Relaxed surfaces of TaGaO4 (I41md)

Miller indices refer to the conventional cell with roughly a = 6.6 Å, c = 6.0 Å. A slab's termination, or an adsorbate's site, needn't be the most stable one. Unless it was free, the lattice is the bulk crystal's, which may come from another functional.

A (100) slab (8 Ga, 32 O and 8 Ta atoms), relaxed in r2SCAN:
48
Lattice="6.051 0 0 0 6.5595 0 0 0 27.3706" pbc="T T F"
O 1.43 0 7.32
O 4.454 0 7.42
Ta 6.008 0 8.396
Ga 2.923 0 8.535
O 2.934 2.039 8.609
O 5.983 2.06 8.601
O 2.934 4.521 8.609
O 5.983 4.499 8.601
Ta 1.489 3.28 8.972
Ga 4.458 3.28 8.959
O 1.425 0 9.931
O 4.468 0 9.978
O 1.466 3.28 10.803
O 4.441 3.28 10.828
Ga 1.47 0 11.819
Ta 4.549 0 11.843
O 2.983 1.299 12.025
O 5.966 1.315 12.023
O 5.966 5.244 12.023
O 2.983 5.261 12.025
Ga 5.986 3.28 12.148
Ta 3.056 3.28 12.279
O 1.451 3.28 13.355
O 4.494 3.28 13.471
O 1.469 0 13.9
O 4.477 0 14.015
Ta 0.031 0 15.092
Ga 2.96 0 15.223
O 2.941 1.964 15.348
O 6.009 1.981 15.345
O 2.941 4.595 15.348
O 6.009 4.579 15.345
Ta 1.524 3.28 15.528
Ga 4.496 3.28 15.552
O 1.415 0 16.543
O 4.492 0 16.567
O 1.443 3.28 17.392
O 4.45 3.28 17.44
Ga 1.432 0 18.411
Ta 4.514 0 18.399
O 2.958 1.22 18.769
O 5.96 1.241 18.762
Ga 5.949 3.28 18.836
O 2.958 5.34 18.769
O 5.96 5.319 18.762
Ta 2.983 3.28 18.975
O 1.429 3.28 19.951
O 4.455 3.28 20.05

A (110) slab (6 Ga, 24 O and 6 Ta atoms), relaxed in r2SCAN:
36
Lattice="5.5378 0 0 -2.2319 5.0681 0 0 0 28.3563" pbc="T T F"
O 4.126 1.018 7.41
O 0.32 3.483 7.382
Ga -0.997 2.564 8.44
Ta 0.714 4.999 8.353
O 2.77 1.886 9.232
O -1.112 4.455 9.17
O 0.087 1.875 9.841
O 1.74 4.342 9.783
Ga 0.085 0.011 10.644
Ta 1.718 2.452 10.731
O 1.697 0.783 11.631
O 3.309 3.337 11.573
O 4.461 0.798 12.074
O 0.543 3.345 12.137
Ta -1.05 2.478 12.994
Ga 2.844 0.01 13.051
O 2.898 1.839 13.915
O -0.996 4.316 13.933
O 0.12 1.782 14.424
O 1.782 4.373 14.441
Ga 1.728 2.544 15.305
Ta -2.166 5.012 15.362
O 1.659 0.811 16.219
O 3.346 3.332 16.283
O 0.581 3.317 16.725
O 4.425 0.803 16.783
Ta 0.602 4.986 17.625
Ga -1.031 2.545 17.713
O -1.029 4.409 18.516
O 2.856 1.808 18.574
O 1.654 4.42 19.124
O 0.004 1.921 19.186
Ga 0.119 0.03 19.917
Ta 1.829 2.465 20.003
O 3.01 3.552 20.947
O 1.436 0.949 20.975
